Relaxed structures: P-3m1 BaMg2Sb2(0001) on Fd-3m Ge(111)

3 cells of BaMg2Sb2(0001) on 4 of Ge(111), with [1-100] along [10-1]; the film is strained by −3.3% and −3.3% in the plane and +2.2% along its normal. The learned potential PET-MAD placed the film on the substrate, for up to three pairs of terminations. DFT then relaxed up to 6 Å on each side of the interface, with the rest of the substrate held and the rest of the film rigid, and the same atoms of each slab alone.

The interface (9 Ba, 56 Ge, 4 H, 18 Mg and 18 Sb atoms), relaxed in r2SCAN+rVV10:
105
Lattice="8.0016 0 0 -4.0008 6.9296 0 0 0 60.48" pbc="T T F"
H 2.011 1.156 6.583
H 6.012 1.156 6.583
H 0.01 4.621 6.583
H 4.011 4.621 6.583
Ge 2.009 1.157 8.125
Ge 6.01 1.157 8.125
Ge 0.009 4.622 8.125
Ge 4.01 4.622 8.125
Ge 0.008 2.312 8.904
Ge 4.009 2.312 8.904
Ge -1.992 5.776 8.904
Ge 2.008 5.776 8.904
Ge 0.007 2.311 11.349
Ge 4.008 2.311 11.349
Ge -1.993 5.775 11.349
Ge 2.008 5.775 11.349
Ge 0.007 0.001 12.171
Ge 4.008 0.001 12.171
Ge -1.993 3.465 12.171
Ge 2.007 3.465 12.171
Ge 0 0 14.62
Ge 4.001 0 14.62
Ge -2 3.465 14.62
Ge 2 3.465 14.62
Ge 2 1.155 15.437
Ge 6.001 1.155 15.437
Ge 0 4.62 15.437
Ge 4.001 4.62 15.437
Ge 2 1.155 17.887
Ge 6.001 1.155 17.887
Ge 0 4.62 17.887
Ge 4.001 4.62 17.887
Ge 0 2.31 18.704
Ge 4.001 2.31 18.704
Ge -2 5.775 18.704
Ge 2 5.775 18.704
Ge 0 2.31 21.154
Ge 4.001 2.31 21.154
Ge -2 5.775 21.154
Ge 2 5.775 21.154
Ge 0 0 21.97
Ge 4.001 0 21.97
Ge -2 3.465 21.97
Ge 2 3.465 21.97
Ge 3.984 0.015 24.43
Ge -1.988 3.473 24.43
Ge 1.994 3.462 24.444
Ge 3.994 6.911 24.434
Ge 5.988 1.164 25.213
Ge -0.002 4.644 25.248
Ge 1.972 1.156 25.266
Ge 4 4.603 25.255
Ge 6.025 1.139 27.675
Ge 1.972 1.172 27.747
Ge 0.052 4.6 27.715
Ge 3.978 4.581 27.731
Ge 4.023 2.274 28.518
Ge -1.993 5.753 28.529
Ge -0.032 2.308 28.578
Ge 2.008 5.794 28.558
Mg 3.432 1.309 30.996
Mg -0.609 3.271 31.012
Mg 3.103 5.815 31.005
Sb -2.025 5.774 31.262
Sb 1.988 3.461 32
Sb 5.964 1.16 32.126
Ba 0.68 1.119 34.109
Ba 4.662 3.534 34.105
Ba 0.587 5.758 34.107
Sb 3.309 1.158 36.348
Sb -0.692 3.468 36.348
Sb 3.309 5.778 36.348
Mg 5.975 1.157 37.273
Mg 1.974 3.467 37.273
Mg -2.027 5.777 37.273
Mg 3.306 1.157 39.262
Mg -0.695 3.467 39.262
Mg 3.306 5.776 39.262
Sb 5.974 1.158 40.187
Sb 1.973 3.468 40.187
Sb -2.028 5.778 40.187
Ba 0.641 1.158 42.431
Ba 4.642 3.468 42.431
Ba 0.641 5.778 42.431
Sb 3.309 1.158 44.676
Sb -0.692 3.468 44.676
Sb 3.309 5.778 44.676
Mg 5.975 1.157 45.601
Mg 1.974 3.467 45.601
Mg -2.027 5.777 45.601
Mg 3.306 1.157 47.59
Mg -0.695 3.467 47.59
Mg 3.306 5.776 47.59
Sb 5.974 1.158 48.516
Sb 1.973 3.468 48.516
Sb -2.028 5.778 48.516
Ba 0.641 1.16 50.756
Ba 4.641 3.47 50.756
Ba 0.641 5.78 50.756
Sb 3.304 1.156 53.097
Sb -0.697 3.466 53.097
Sb 3.304 5.776 53.097
Mg 5.969 1.157 53.737
Mg 1.968 3.467 53.737
Mg -2.033 5.777 53.737

The strained slab of P-3m1 BaMg2Sb2(0001) alone (9 Ba, 18 Mg and 18 Sb atoms), relaxed in r2SCAN+rVV10:
45
Lattice="8.0016 0 0 -4.0008 6.9296 0 0 0 35.84" pbc="T T F"
Mg 3.306 1.153 6.614
Mg -0.695 3.463 6.614
Mg 3.306 5.771 6.614
Sb 5.974 1.15 7.258
Sb 1.974 3.46 7.261
Sb -2.027 5.77 7.258
Ba 0.64 1.15 9.599
Ba 4.642 3.459 9.596
Ba 0.64 5.769 9.596
Sb 3.308 1.152 11.837
Sb -0.692 3.462 11.837
Sb 3.309 5.772 11.837
Mg 5.975 1.152 12.762
Mg 1.974 3.462 12.762
Mg -2.027 5.772 12.762
Mg 3.306 1.151 14.751
Mg -0.695 3.461 14.751
Mg 3.306 5.771 14.751
Sb 5.974 1.153 15.677
Sb 1.973 3.462 15.677
Sb -2.028 5.772 15.677
Ba 0.641 1.152 17.921
Ba 4.642 3.462 17.921
Ba 0.641 5.772 17.921
Sb 3.308 1.152 20.166
Sb -0.692 3.462 20.166
Sb 3.309 5.772 20.166
Mg 5.975 1.152 21.091
Mg 1.974 3.462 21.091
Mg -2.027 5.772 21.091
Mg 3.306 1.151 23.079
Mg -0.695 3.461 23.079
Mg 3.306 5.771 23.079
Sb 5.974 1.153 24.005
Sb 1.973 3.462 24.005
Sb -2.028 5.772 24.005
Ba 0.64 1.155 26.245
Ba 4.641 3.465 26.245
Ba 0.64 5.774 26.245
Sb 3.304 1.151 28.586
Sb -0.697 3.461 28.586
Sb 3.304 5.77 28.586
Mg 5.969 1.152 29.226
Mg 1.968 3.462 29.226
Mg -2.033 5.771 29.226
